Relaxed surfaces of CoNi3Pt8 (P-3m1)

Miller indices refer to the conventional cell with roughly a = 5.5 Å, c = 6.5 Å. A slab's termination, or an adsorbate's site, needn't be the most stable one. Unless it was free, the lattice is the bulk crystal's, which may come from another functional.

A (0001) slab (2 Co, 6 Ni and 16 Pt atoms), relaxed in r2SCAN:
24
Lattice="5.4745 0 0 -2.7372 4.741 0 0 0 24.8894" pbc="T T F"
Pt 1.373 0.793 7.137
Pt 4.102 0.793 7.137
Pt 0 3.161 7.137
Pt 2.737 3.156 7.137
Co 0 0 9.181
Ni -1.364 2.373 9.175
Ni 1.364 2.373 9.175
Ni 0 4.736 9.175
Pt 0 1.586 11.237
Pt 2.737 1.58 11.208
Pt -1.364 3.948 11.237
Pt 1.364 3.948 11.237
Pt 1.374 0.793 13.653
Pt 4.101 0.793 13.653
Pt 0 3.161 13.682
Pt 2.737 3.155 13.653
Co 0 0 15.709
Ni 2.737 0.005 15.715
Ni 1.373 2.368 15.715
Ni 4.101 2.368 15.715
Pt 0 1.585 17.753
Pt 2.737 1.58 17.752
Pt -1.365 3.949 17.753
Pt 1.365 3.949 17.753

A (0001) slab with F added as an adsorbate (6 Co, 1 F, 18 Ni and 48 Pt atoms, net moment 0.3 μB), relaxed in r2SCAN with the first 36 atoms held:
73
Lattice="0 9.482 0 -8.2117 4.741 0 0 0 24.8894" pbc="T T F"
Pt -1.373 0.793 5.887
Pt -5.474 3.161 5.887
Pt -2.737 3.156 5.887
Pt 0 3.161 5.887
Pt -6.839 5.534 5.887
Pt -4.11 5.534 5.887
Pt -1.365 5.534 5.887
Pt -5.474 7.897 5.887
Pt -2.737 7.902 5.887
Pt 0 7.897 5.887
Pt -6.847 10.275 5.887
Pt -4.102 10.275 5.887
Co 0 0 7.931
Ni -4.11 2.373 7.925
Ni -1.364 2.373 7.925
Ni -5.474 4.736 7.925
Co -2.737 4.741 7.931
Ni 0 4.736 7.925
Ni -6.848 7.114 7.925
Ni -4.101 7.114 7.925
Ni -1.373 7.114 7.925
Co -5.474 9.482 7.931
Ni -2.737 9.477 7.925
Ni -6.838 11.855 7.925
Pt -2.737 1.58 9.958
Pt 0 1.586 9.987
Pt -6.838 3.948 9.987
Pt -4.111 3.948 9.987
Pt -1.364 3.948 9.987
Pt -5.474 6.321 9.958
Pt -2.737 6.327 9.987
Pt 0 6.321 9.958
Pt -6.848 8.689 9.987
Pt -4.101 8.689 9.987
Pt -1.374 8.689 9.987
Pt -5.474 11.068 9.987
Pt -1.373 0.797 12.409
Pt -2.738 3.154 12.394
Pt -6.834 5.532 12.404
Pt -4.105 5.531 12.415
Pt -1.363 5.535 12.394
Pt -8.209 7.9 12.422
Pt -5.471 7.894 12.404
Pt -2.736 7.905 12.437
Pt 0 7.898 12.405
Pt -6.851 10.272 12.409
Pt -4.103 10.274 12.405
Pt -5.477 12.64 12.437
Co -0.004 0.01 14.459
Ni -4.098 2.37 14.462
Ni -1.373 2.423 14.471
Ni -5.474 4.745 14.468
Co -2.694 4.716 14.471
Ni -0.048 4.719 14.471
Ni -6.847 7.114 14.462
Ni -4.109 7.109 14.468
Ni -1.364 7.105 14.462
Co -5.485 9.481 14.459
Ni -2.737 9.495 14.468
Ni -6.855 11.846 14.468
Pt -4.124 3.951 16.502
Pt -8.211 6.322 16.505
Pt -5.481 6.325 16.506
Pt -2.747 6.337 16.502
Pt -6.843 8.691 16.505
Pt -4.105 8.693 16.509
Pt -1.376 8.691 16.506
Pt -8.21 11.07 16.501
Pt -5.477 11.069 16.506
Pt -2.743 11.057 16.501
Pt -6.843 13.431 16.509
Pt -1.368 3.95 16.552
F -1.542 4.051 18.573

A (0001) slab with F added as an adsorbate (6 Co, 1 F, 18 Ni and 48 Pt atoms, net moment 0.4 μB), relaxed in r2SCAN with the first 36 atoms held:
73
Lattice="0 9.482 0 -8.2117 4.741 0 0 0 24.8894" pbc="T T F"
Pt -1.373 0.793 5.887
Pt -5.474 3.161 5.887
Pt -2.737 3.156 5.887
Pt 0 3.161 5.887
Pt -6.839 5.534 5.887
Pt -4.11 5.534 5.887
Pt -1.365 5.534 5.887
Pt -5.474 7.897 5.887
Pt -2.737 7.902 5.887
Pt 0 7.897 5.887
Pt -6.847 10.275 5.887
Pt -4.102 10.275 5.887
Co 0 0 7.931
Ni -4.11 2.373 7.925
Ni -1.364 2.373 7.925
Ni -5.474 4.736 7.925
Co -2.737 4.741 7.931
Ni 0 4.736 7.925
Ni -6.848 7.114 7.925
Ni -4.101 7.114 7.925
Ni -1.373 7.114 7.925
Co -5.474 9.482 7.931
Ni -2.737 9.477 7.925
Ni -6.838 11.855 7.925
Pt -2.737 1.58 9.958
Pt 0 1.586 9.987
Pt -6.838 3.948 9.987
Pt -4.111 3.948 9.987
Pt -1.364 3.948 9.987
Pt -5.474 6.321 9.958
Pt -2.737 6.327 9.987
Pt 0 6.321 9.958
Pt -6.848 8.689 9.987
Pt -4.101 8.689 9.987
Pt -1.374 8.689 9.987
Pt -5.474 11.068 9.987
Pt -1.374 0.793 12.4
Pt -5.469 3.157 12.429
Pt -2.734 3.154 12.408
Pt 0 3.167 12.429
Pt -6.838 5.534 12.4
Pt -4.113 5.531 12.408
Pt -1.365 5.537 12.408
Pt -5.478 7.895 12.408
Pt -2.743 7.898 12.429
Pt 0 7.895 12.4
Pt -6.847 10.278 12.408
Pt -4.099 10.272 12.408
Co 0 0 14.445
Ni -4.096 2.365 14.467
Ni -1.346 2.368 14.471
Ni -5.488 4.723 14.471
Co -2.737 4.741 14.462
Ni 0 4.753 14.467
Ni -6.866 7.109 14.471
Ni -4.116 7.106 14.467
Ni -1.377 7.133 14.471
Co -5.474 9.482 14.462
Ni -2.723 9.464 14.471
Ni -6.834 11.874 14.471
Pt -2.741 1.583 16.498
Pt 0 1.578 16.508
Pt -4.105 3.945 16.511
Pt -6.845 3.952 16.508
Pt -1.364 3.954 16.511
Pt -5.47 6.324 16.498
Pt -2.742 6.324 16.511
Pt 0 6.316 16.498
Pt -6.847 8.695 16.511
Pt -4.106 8.686 16.511
Pt -1.366 8.693 16.508
Pt -5.469 11.065 16.511
F 0 0 18.352

A (0001) slab with F added as an adsorbate (6 Co, 1 F, 18 Ni and 48 Pt atoms, net moment 0.3 μB), relaxed in r2SCAN with the first 36 atoms held:
73
Lattice="0 9.482 0 -8.2117 4.741 0 0 0 24.8894" pbc="T T F"
Pt -1.373 0.793 5.887
Pt -5.474 3.161 5.887
Pt -2.737 3.156 5.887
Pt 0 3.161 5.887
Pt -6.839 5.534 5.887
Pt -4.11 5.534 5.887
Pt -1.365 5.534 5.887
Pt -5.474 7.897 5.887
Pt -2.737 7.902 5.887
Pt 0 7.897 5.887
Pt -6.847 10.275 5.887
Pt -4.102 10.275 5.887
Co 0 0 7.931
Ni -4.11 2.373 7.925
Ni -1.364 2.373 7.925
Ni -5.474 4.736 7.925
Co -2.737 4.741 7.931
Ni 0 4.736 7.925
Ni -6.848 7.114 7.925
Ni -4.101 7.114 7.925
Ni -1.373 7.114 7.925
Co -5.474 9.482 7.931
Ni -2.737 9.477 7.925
Ni -6.838 11.855 7.925
Pt -2.737 1.58 9.958
Pt 0 1.586 9.987
Pt -6.838 3.948 9.987
Pt -4.111 3.948 9.987
Pt -1.364 3.948 9.987
Pt -5.474 6.321 9.958
Pt -2.737 6.327 9.987
Pt 0 6.321 9.958
Pt -6.848 8.689 9.987
Pt -4.101 8.689 9.987
Pt -1.374 8.689 9.987
Pt -5.474 11.068 9.987
Pt -1.375 0.796 12.405
Pt -5.476 3.162 12.436
Pt -2.742 3.154 12.396
Pt 0 3.159 12.427
Pt -6.837 5.537 12.405
Pt -4.106 5.532 12.413
Pt -1.364 5.533 12.4
Pt -5.47 7.895 12.396
Pt -2.736 7.903 12.436
Pt 0 7.899 12.402
Pt -6.848 10.274 12.4
Pt -4.106 10.273 12.413
Co 0 0.007 14.456
Ni -1.392 2.399 14.462
Co -2.71 4.715 14.478
Ni 0 4.741 14.453
Ni -5.475 4.75 14.467
Ni -6.82 7.14 14.462
Ni -4.108 7.109 14.466
Ni -1.363 7.109 14.462
Co -5.502 9.456 14.478
Ni -2.737 9.491 14.467
Ni -6.849 11.85 14.462
Ni -4.103 11.85 14.466
Pt 0 1.575 16.48
Pt -6.835 3.951 16.507
Pt -4.112 3.952 16.506
Pt -1.351 3.952 16.519
Pt -5.472 6.32 16.507
Pt -2.742 6.337 16.506
Pt 0 6.339 16.487
Pt -6.861 8.693 16.519
Pt -4.1 8.693 16.506
Pt -1.377 8.693 16.507
Pt -5.47 11.078 16.506
Pt -2.74 11.061 16.507
F 0 3.971 18.384
